Relaxed structures from a DFT study of S substituting for Ru at the coincidence interface of RuAl(110) with Si-terminated 3C-SiC(111)

They can include metastable forms and reference structures, such as a clean host or a free molecule. Learned potentials proposed many of the starting structures, and made any amorphous part.

A periodic cell (Al78C80Ru77SSi80), relaxed in r2SCAN with the first 66 atoms held:
316
Lattice="-8.9482 8.4365 0 -5.9655 -12.6547 0 -0.5415 -0.1772 22.9711" pbc="T T T"
Si -8.289 -10.577 20.204
Si -5.266 -9.76 20.234
Si -10.53 -8.459 20.198
Si -4.512 -6.818 20.2
Si -12.781 -6.377 20.186
Si -9.772 -5.571 20.23
Si -6.78 -4.674 20.187
Si -14.988 -4.277 20.176
Si -3.815 -3.89 20.176
Si -11.979 -3.455 20.225
Si -9.026 -2.583 20.207
Si -6.049 -1.75 20.206
Si -3.044 -0.958 20.249
Si -11.249 -0.465 20.199
Si -8.294 0.38 20.213
Si -5.274 1.254 20.211
Si -10.504 2.497 20.154
Si -7.533 3.328 20.23
Si -9.776 5.386 20.202
Si -7.515 -7.658 20.253
C -7.003 -9.369 20.807
C -9.242 -7.257 20.842
C -3.278 -5.556 20.793
C -11.516 -5.171 20.834
C -8.513 -4.281 20.769
C -5.529 -3.414 20.829
C -2.553 -2.675 20.818
C -10.742 -2.168 20.755
C -12.961 -0.067 20.777
C -10.011 0.809 20.804
C -7.011 1.589 20.839
C -9.258 3.713 20.79
C -6.299 4.602 20.774
C -8.579 6.693 20.828
C -6.235 -6.356 20.936
C -13.73 -3.068 20.883
C -7.768 -1.312 20.882
C -4.812 -0.457 20.858
C -1.851 0.372 20.894
C -4.04 2.533 20.858
Ru -6.372 -0.106 22.499
Ru -6.388 -4.475 22.636
Ru -15.377 -4.432 22.608
Ru -3.488 -0.151 22.619
Ru -9.481 -8.559 22.699
Ru -6.478 -8.618 22.744
Ru -3.326 -4.41 22.695
Ru -9.369 -4.341 22.678
Ru -9.439 -0.077 22.74
Al -11.008 1.851 22.734
Al -10.937 -6.439 22.801
Ru -12.351 -4.352 22.76
Al -4.968 -2.362 22.795
Al -2.024 -2.256 22.817
Al -10.909 -2.214 22.808
Al -7.884 -2.237 22.832
Al -7.847 1.945 22.787
Ru -6.439 4.141 22.818
Al -7.944 6.161 22.79
Al -7.885 -10.7 22.891
Al -7.975 -6.51 22.857
Al -4.991 -6.472 22.894
Al -13.923 -2.303 22.874
Ru -12.575 -0.149 22.872
Al -4.851 2.02 22.853
Ru -9.382 3.953 22.886
Al -7.369 -4.155 1.823
Al -4.388 -4.176 1.834
Ru -5.88 -2.053 1.827
Al -4.421 0.05 1.847
Ru -8.897 2.216 1.814
Ru -8.883 6.357 1.83
Ru -5.904 -10.512 1.912
Al -10.32 -8.378 1.903
Al -7.414 -8.38 1.86
Ru -11.856 -6.267 1.893
Ru -5.916 -6.272 1.927
Ru -8.896 -6.238 1.885
Al -13.358 -4.171 1.903
Al -10.403 -4.138 1.907
Ru -8.87 -2.054 1.853
Ru -11.871 -2.026 1.885
Ru -2.932 -2.029 1.856
Al -1.394 0.032 1.885
Al -10.332 0.051 1.898
Al -7.372 0.058 1.853
Ru -11.863 2.138 1.899
Ru -2.894 2.131 1.908
Ru -5.877 2.163 1.855
Al -4.472 -8.386 1.983
Al -10.451 4.29 1.951
Al -7.346 4.288 1.985
Ru -5.896 -4.129 3.946
Al -7.378 -10.479 4.046
Ru -8.863 -8.362 3.986
Ru -5.92 -8.364 4.014
Al -10.37 -6.243 3.999
Al -7.393 -6.24 4.009
Al -4.403 -6.25 4.031
Ru -14.845 -4.145 3.997
Ru -11.87 -4.133 3.998
Ru -8.875 -4.125 3.961
Ru -2.939 -4.138 3.993
Al -13.346 -2.022 4.027
Al -10.376 -2.014 3.988
Al -7.398 -2.012 3.956
Al -4.402 -2.02 3.978
Al -1.416 -2.034 3.983
Ru -11.857 0.095 4.012
Ru -8.878 0.109 3.96
Ru -5.895 0.09 3.952
Ru -2.906 0.072 3.98
Al -10.37 2.202 4.011
Al -7.406 2.202 3.984
Al -4.402 2.187 4.01
Ru -8.891 4.302 3.995
Ru -5.878 4.297 3.995
Al -7.393 6.402 3.978
Al -7.389 -4.1 6.044
Ru -5.926 -1.99 6.043
Ru -5.872 -10.443 6.149
Al -10.37 -8.33 6.066
Al -7.37 -8.344 6.092
Al -4.407 -8.316 6.103
Ru -11.871 -6.205 6.093
Ru -8.866 -6.208 6.093
Ru -5.896 -6.217 6.138
Al -13.351 -4.095 6.1
Al -10.359 -4.096 6.059
Al -4.424 -4.107 6.071
Ru -11.845 -1.974 6.142
Ru -8.895 -1.982 6.088
Ru -2.899 -2.02 6.103
Al -10.365 0.135 6.086
Al -7.413 0.131 6.051
Al -4.392 0.097 6.063
Al -1.423 0.097 6.125
Ru -8.895 2.247 6.138
Ru -5.912 2.226 6.102
Ru -2.92 2.181 6.128
Al -10.367 4.339 6.098
Al -7.398 4.331 6.081
Ru -8.854 6.438 6.11
Ru -11.861 2.227 6.156
Al -4.462 -2.01 8.042
Ru -8.868 -8.29 8.124
Ru -8.864 -4.077 8.142
Al -7.415 -1.951 8.135
Ru -5.888 0.152 8.127
Al -7.383 -10.427 8.175
Ru -5.869 -8.262 8.236
Al -10.353 -6.18 8.157
Al -7.391 -6.196 8.246
Ru -14.823 -4.115 8.238
Ru -11.826 -4.069 8.173
Ru -5.919 -4.106 8.173
Ru -2.924 -4.098 8.226
Al -1.38 -1.967 8.187
Ru -11.858 0.211 8.245
Ru -8.89 0.186 8.188
Al -7.381 2.291 8.242
Al -4.451 2.291 8.187
Ru -5.919 4.402 8.167
Al -4.422 -6.171 8.322
Al -13.288 -1.951 8.261
Al -10.353 -1.932 8.261
Ru -2.948 0.071 8.295
Al -10.36 2.296 8.332
Ru -8.887 4.398 8.255
Al -7.372 6.499 8.28
Al -10.349 -8.283 10.105
Al -7.427 -8.315 10.145
Al -13.245 -3.988 10.198
Al -10.279 -3.955 10.193
Al -7.435 -4.03 10.193
Al -4.559 -3.988 10.154
Ru -5.894 -1.878 10.228
Al -10.375 0.189 10.239
Al -7.338 0.221 10.168
Al -1.334 0.243 10.232
Al -4.582 0.456 10.21
Al -10.311 4.455 10.233
Al -7.376 4.462 10.214
Ru -5.846 -10.339 10.3
Al -4.379 -8.27 10.282
Ru -8.999 -6.149 10.332
Ru -8.789 -1.917 10.341
Ru -2.85 2.279 10.266
Ru -11.775 -6.161 10.368
Ru -11.8 -1.923 10.461
Ru -8.833 2.216 10.505
Ru -5.898 2.41 10.481
S -3.472 -1.488 10.551
Ru -6.079 -6.237 10.846
Ru -3.07 -5.782 10.849
Ru -8.754 6.623 10.844
Si -8.36 -10.6 12.58
Si -5.367 -9.804 12.576
Si -12.735 -6.434 12.569
Si -9.759 -5.561 12.559
Si -15.034 -4.277 12.64
Si -12.012 -3.332 12.61
Si -9.053 -2.581 12.636
Si -6.094 -1.735 12.582
Si -11.327 -0.627 12.629
Si -10.379 2.386 12.566
Si -7.555 3.209 12.602
Si -10.596 -8.601 12.653
Si -7.607 -7.653 12.653
Si -4.536 -6.876 12.661
Si -6.81 -4.691 12.69
Si -3.813 -3.937 12.685
Si -8.334 0.383 12.672
Si -5.368 1.291 12.667
Si -9.825 5.389 12.672
Si -3.132 -0.93 12.761
C -6.312 -6.415 13.217
C -3.276 -5.622 13.221
C -11.516 -5.1 13.182
C -8.531 6.657 13.192
C -7.087 -9.349 13.276
C -9.337 -7.275 13.26
C -8.54 -4.287 13.287
C -5.545 -3.45 13.275
C -13.78 -3.04 13.282
C -2.603 -2.633 13.29
C -7.797 -1.324 13.301
C -4.845 -0.466 13.275
C -13.049 -0.125 13.28
C -1.862 0.34 13.263
C -10.075 0.698 13.292
C -9.283 3.717 13.301
C -6.341 4.54 13.28
C -10.745 -2.211 13.405
C -7.082 1.581 13.391
C -4.079 2.443 13.388
Si -3.291 -5.595 15.145
Si -11.522 -5.127 15.119
Si -8.542 6.666 15.144
Si -7.069 -9.344 15.163
Si -9.303 -7.253 15.164
Si -6.296 -6.41 15.166
Si -8.541 -4.285 15.17
Si -5.551 -3.442 15.166
Si -13.773 -3.027 15.162
Si -2.59 -2.618 15.185
Si -10.769 -2.192 15.231
Si -7.797 -1.327 15.185
Si -4.829 -0.474 15.178
Si -13.029 -0.096 15.168
Si -1.845 0.356 15.172
Si -10.045 0.738 15.177
Si -7.061 1.61 15.23
Si -4.071 2.463 15.227
Si -9.288 3.711 15.175
Si -6.319 4.561 15.163
C -5.036 -5.152 15.747
C -6.56 -11.04 15.787
C -8.784 -8.923 15.83
C -5.807 -8.095 15.794
C -11.035 -6.816 15.771
C -8.033 -5.989 15.773
C -13.266 -4.726 15.758
C -10.273 -3.893 15.818
C -7.281 -3.029 15.795
C -4.314 -2.175 15.798
C -12.522 -1.778 15.809
C -1.33 -1.348 15.774
C -9.52 -0.927 15.831
C -6.545 -0.078 15.837
C -3.566 0.762 15.829
C -11.777 1.166 15.786
C -8.805 2.021 15.809
C -5.812 2.884 15.828
C -11.029 4.126 15.778
C -8.05 4.984 15.785
Si -6.55 -11.023 17.68
Si -8.78 -8.907 17.71
Si -5.795 -8.088 17.698
Si -11.029 -6.811 17.672
Si -8.029 -5.981 17.685
Si -5.043 -5.141 17.658
Si -13.26 -4.71 17.664
Si -10.272 -3.876 17.705
Si -7.284 -3.018 17.684
Si -4.312 -2.174 17.689
Si -12.509 -1.762 17.694
Si -1.329 -1.342 17.683
Si -9.522 -0.909 17.699
Si -6.542 -0.058 17.713
Si -3.561 0.778 17.71
Si -11.767 1.181 17.676
Si -8.786 2.033 17.689
Si -5.802 2.902 17.699
Si -11.027 4.14 17.671
Si -8.045 4.985 17.683
C -8.278 -10.613 18.323
C -5.29 -9.789 18.319
C -10.518 -8.489 18.302
C -7.512 -7.651 18.34
C -4.55 -6.82 18.303
C -12.774 -6.395 18.292
C -9.769 -5.569 18.321
C -6.771 -4.718 18.289
C -15.004 -4.283 18.292
C -3.813 -3.87 18.28
C -12.017 -3.461 18.313
C -9.007 -2.603 18.313
C -6.038 -1.753 18.325
C -3.064 -0.919 18.341
C -11.256 -0.497 18.295
C -8.276 0.349 18.325
C -5.287 1.213 18.33
C -10.524 2.449 18.281
C -7.536 3.292 18.317
C -9.778 5.403 18.296

A periodic cell (Al78C80Ru77SSi80), relaxed in r2SCAN with the first 66 atoms held:
316
Lattice="-8.9482 8.4365 0 -5.9655 -12.6547 0 -0.5415 -0.1772 22.9711" pbc="T T T"
Si -8.289 -10.577 20.204
Si -5.266 -9.76 20.234
Si -10.53 -8.459 20.198
Si -4.512 -6.818 20.2
Si -12.781 -6.377 20.186
Si -9.772 -5.571 20.23
Si -6.78 -4.674 20.187
Si -14.988 -4.277 20.176
Si -3.815 -3.89 20.176
Si -11.979 -3.455 20.225
Si -9.026 -2.583 20.207
Si -6.049 -1.75 20.206
Si -3.044 -0.958 20.249
Si -11.249 -0.465 20.199
Si -8.294 0.38 20.213
Si -5.274 1.254 20.211
Si -10.504 2.497 20.154
Si -7.533 3.328 20.23
Si -9.776 5.386 20.202
Si -7.515 -7.658 20.253
C -7.003 -9.369 20.807
C -9.242 -7.257 20.842
C -3.278 -5.556 20.793
C -11.516 -5.171 20.834
C -8.513 -4.281 20.769
C -5.529 -3.414 20.829
C -2.553 -2.675 20.818
C -10.742 -2.168 20.755
C -12.961 -0.067 20.777
C -10.011 0.809 20.804
C -7.011 1.589 20.839
C -9.258 3.713 20.79
C -6.299 4.602 20.774
C -8.579 6.693 20.828
C -6.235 -6.356 20.936
C -13.73 -3.068 20.883
C -7.768 -1.312 20.882
C -4.812 -0.457 20.858
C -1.851 0.372 20.894
C -4.04 2.533 20.858
Ru -6.372 -0.106 22.499
Ru -6.388 -4.475 22.636
Ru -15.377 -4.432 22.608
Ru -3.488 -0.151 22.619
Ru -9.481 -8.559 22.699
Ru -6.478 -8.618 22.744
Ru -3.326 -4.41 22.695
Ru -9.369 -4.341 22.678
Ru -9.439 -0.077 22.74
Al -11.008 1.851 22.734
Al -10.937 -6.439 22.801
Ru -12.351 -4.352 22.76
Al -4.968 -2.362 22.795
Al -2.024 -2.256 22.817
Al -10.909 -2.214 22.808
Al -7.884 -2.237 22.832
Al -7.847 1.945 22.787
Ru -6.439 4.141 22.818
Al -7.944 6.161 22.79
Al -7.885 -10.7 22.891
Al -7.975 -6.51 22.857
Al -4.991 -6.472 22.894
Al -13.923 -2.303 22.874
Ru -12.575 -0.149 22.872
Al -4.851 2.02 22.853
Ru -9.382 3.953 22.886
Al -7.368 -4.184 1.839
Al -4.388 -4.196 1.839
Ru -5.879 -2.081 1.841
Ru -8.901 2.175 1.825
Ru -8.886 6.329 1.837
Ru -5.896 -10.548 1.909
Al -10.314 -8.41 1.894
Al -7.417 -8.41 1.853
Al -4.438 -8.421 1.945
Ru -11.859 -6.301 1.899
Ru -8.893 -6.27 1.89
Ru -5.91 -6.3 1.93
Al -13.357 -4.203 1.906
Al -10.392 -4.176 1.92
Ru -11.862 -2.069 1.891
Ru -8.866 -2.091 1.865
Ru -2.931 -2.052 1.867
Al -10.328 0.016 1.903
Al -7.373 0.026 1.863
Al -4.418 0.023 1.866
Al -1.399 0.007 1.899
Ru -11.859 2.113 1.903
Ru -5.879 2.127 1.857
Ru -2.895 2.097 1.907
Al -10.452 4.263 1.947
Al -7.371 4.251 1.964
Ru -5.851 -8.426 3.932
Ru -5.906 4.232 3.943
Al -7.362 -10.533 4.036
Ru -8.868 -8.426 3.987
Al -10.366 -6.314 4.022
Al -7.387 -6.306 4.015
Al -4.385 -6.298 4.035
Ru -14.844 -4.206 4.004
Ru -11.867 -4.211 4.005
Ru -8.866 -4.218 3.998
Ru -5.883 -4.186 3.968
Ru -2.936 -4.185 4
Al -13.34 -2.102 4.04
Al -10.367 -2.095 4.004
Al -7.387 -2.087 3.992
Al -4.39 -2.063 4.005
Al -1.431 -2.076 3.999
Ru -11.845 0.026 4.013
Ru -8.876 0.031 3.979
Ru -5.9 0.026 3.972
Ru -2.904 0.05 4.024
Al -10.365 2.138 4.012
Al -7.415 2.134 3.987
Al -4.403 2.128 4.019
Ru -8.908 4.244 3.989
Al -7.405 6.342 4.008
Al -7.2 -8.42 5.87
Al -10.482 -8.421 5.96
Al -7.419 4.24 6.034
Al -4.397 -8.41 6.098
Ru -11.871 -6.321 6.132
Ru -5.884 -6.295 6.148
Al -13.363 -4.207 6.101
Al -10.35 -4.22 6.072
Al -7.39 -4.203 6.072
Al -4.381 -4.189 6.107
Ru -8.895 -2.093 6.107
Ru -5.882 -2.09 6.1
Al -10.374 0.027 6.113
Al -7.403 0.023 6.08
Al -4.386 0.03 6.086
Al -1.424 0.031 6.129
Ru -11.845 2.146 6.149
Ru -8.899 2.145 6.144
Ru -5.916 2.138 6.107
Al -10.377 4.242 6.119
Ru -8.901 6.34 6.145
Ru -5.883 -10.529 6.186
Ru -8.836 -6.426 6.188
Ru -11.855 -2.082 6.151
Ru -2.888 -2.082 6.155
Ru -2.874 2.235 6.213
S -8.563 -8.387 7.743
Al -7.414 -2.088 8.141
Al -4.489 2.041 8.138
Ru -5.935 4.251 8.146
Ru -6.028 -8.382 8.225
Al -10.398 -6.235 8.196
Ru -11.848 -4.177 8.173
Ru -8.883 -4.22 8.179
Ru -5.884 -4.188 8.188
Al -4.37 -2.117 8.238
Al -10.391 -2.041 8.249
Ru -8.893 0.049 8.211
Ru -5.887 -0.024 8.153
Al -7.381 2.107 8.25
Ru -8.849 4.255 8.244
Al -7.332 -10.677 8.309
Al -4.419 -6.29 8.283
Al -7.312 -6.178 8.299
Ru -14.828 -4.264 8.251
Ru -2.885 -4.191 8.278
Al -13.331 -2.071 8.29
Al -1.41 -2.104 8.339
Ru -2.928 -0.018 8.278
Ru -11.926 0.09 8.251
Al -10.364 2.143 8.317
Al -7.386 6.369 8.287
Al -10.311 -8.424 10.048
Al -7.47 -4.153 10.184
Al -4.49 -4.202 10.162
Al -13.222 -4.149 10.199
Al -10.335 -4.081 10.197
Al -10.414 0.074 10.229
Al -7.283 0.052 10.198
Al -10.253 4.202 10.231
Al -7.346 4.243 10.219
Al -7.41 -8.612 10.285
Al -4.465 -8.445 10.269
Ru -5.967 -2.105 10.264
Ru -8.841 -2.047 10.304
Al -4.472 -0.125 10.285
Al -1.452 0.004 10.271
Ru -5.711 2.124 10.325
Ru -5.87 -10.585 10.385
Ru -11.782 -6.355 10.351
Ru -2.989 2.065 10.381
Ru -8.984 -6.282 10.474
Ru -11.824 -2.052 10.463
Ru -8.783 2.075 10.544
Ru -11.988 2.198 10.642
Ru -6.129 -6.326 10.803
Ru -8.792 6.509 10.785
Ru -2.878 -2.288 10.858
Si -10.412 2.403 12.534
Si -8.304 -10.533 12.62
Si -5.372 -9.771 12.593
Si -10.606 -8.51 12.633
Si -4.514 -6.833 12.601
Si -12.75 -6.387 12.555
Si -9.797 -5.501 12.608
Si -15.012 -4.184 12.625
Si -12.014 -3.286 12.623
Si -9.057 -2.533 12.624
Si -6.083 -1.653 12.578
Si -11.33 -0.583 12.637
Si -5.369 1.326 12.621
Si -7.637 3.24 12.618
Si -7.581 -7.572 12.678
Si -6.802 -4.63 12.671
Si -3.862 -3.779 12.652
Si -3.13 -0.777 12.711
Si -8.348 0.479 12.656
Si -9.818 5.431 12.671
C -3.29 -5.508 13.131
C -9.336 -7.21 13.244
C -6.286 -6.344 13.213
C -11.537 -5.058 13.207
C -2.596 -2.52 13.218
C -8.537 6.724 13.175
C -7.079 -9.27 13.298
C -8.545 -4.245 13.278
C -5.569 -3.372 13.287
C -13.761 -2.985 13.323
C -7.806 -1.251 13.273
C -4.852 -0.387 13.292
C -13.053 -0.075 13.279
C -1.831 0.424 13.293
C -10.091 0.741 13.313
C -4.077 2.513 13.34
C -9.335 3.759 13.306
C -6.369 4.57 13.25
C -10.742 -2.17 13.411
C -7.073 1.647 13.387
Si -3.306 -5.54 15.105
Si -11.533 -5.089 15.134
Si -6.331 4.589 15.148
Si -8.548 6.706 15.133
Si -7.066 -9.295 15.181
Si -9.303 -7.209 15.17
Si -6.29 -6.368 15.161
Si -8.546 -4.247 15.169
Si -5.568 -3.394 15.166
Si -13.769 -2.985 15.185
Si -2.604 -2.549 15.164
Si -10.769 -2.154 15.235
Si -7.806 -1.277 15.167
Si -4.836 -0.417 15.176
Si -13.031 -0.058 15.163
Si -1.837 0.408 15.182
Si -10.052 0.777 15.18
Si -7.062 1.655 15.22
Si -4.073 2.508 15.205
Si -9.312 3.752 15.172
C -5.042 -5.105 15.739
C -6.556 -10.993 15.803
C -8.788 -8.883 15.823
C -5.805 -8.052 15.799
C -11.042 -6.787 15.761
C -8.032 -5.952 15.768
C -13.275 -4.694 15.768
C -10.277 -3.86 15.821
C -7.295 -2.984 15.79
C -4.321 -2.127 15.782
C -12.519 -1.736 15.819
C -1.336 -1.307 15.762
C -9.524 -0.889 15.834
C -6.554 -0.035 15.834
C -3.565 0.81 15.822
C -11.787 1.219 15.77
C -8.811 2.063 15.804
C -5.81 2.921 15.82
C -11.052 4.185 15.752
C -8.06 5.018 15.773
Si -6.55 -10.997 17.689
Si -8.783 -8.884 17.71
Si -5.794 -8.064 17.701
Si -11.033 -6.794 17.67
Si -8.03 -5.959 17.685
Si -5.045 -5.116 17.654
Si -13.264 -4.691 17.669
Si -10.274 -3.854 17.707
Si -7.291 -2.992 17.681
Si -4.315 -2.148 17.684
Si -12.508 -1.736 17.699
Si -1.333 -1.32 17.681
Si -9.524 -0.885 17.699
Si -6.548 -0.033 17.71
Si -3.563 0.806 17.706
Si -11.773 1.212 17.666
Si -8.789 2.058 17.684
Si -5.802 2.924 17.694
Si -11.038 4.17 17.66
Si -8.048 5.006 17.676
C -8.28 -10.591 18.322
C -5.289 -9.766 18.323
C -10.52 -8.471 18.301
C -7.514 -7.632 18.339
C -4.552 -6.796 18.302
C -12.776 -6.379 18.29
C -9.771 -5.552 18.317
C -6.774 -4.696 18.284
C -15.009 -4.264 18.292
C -3.818 -3.846 18.277
C -12.019 -3.442 18.314
C -9.011 -2.582 18.315
C -6.041 -1.731 18.32
C -3.066 -0.897 18.335
C -11.257 -0.47 18.293
C -8.279 0.372 18.325
C -5.289 1.233 18.326
C -10.528 2.477 18.272
C -7.536 3.311 18.312
C -9.782 5.423 18.288
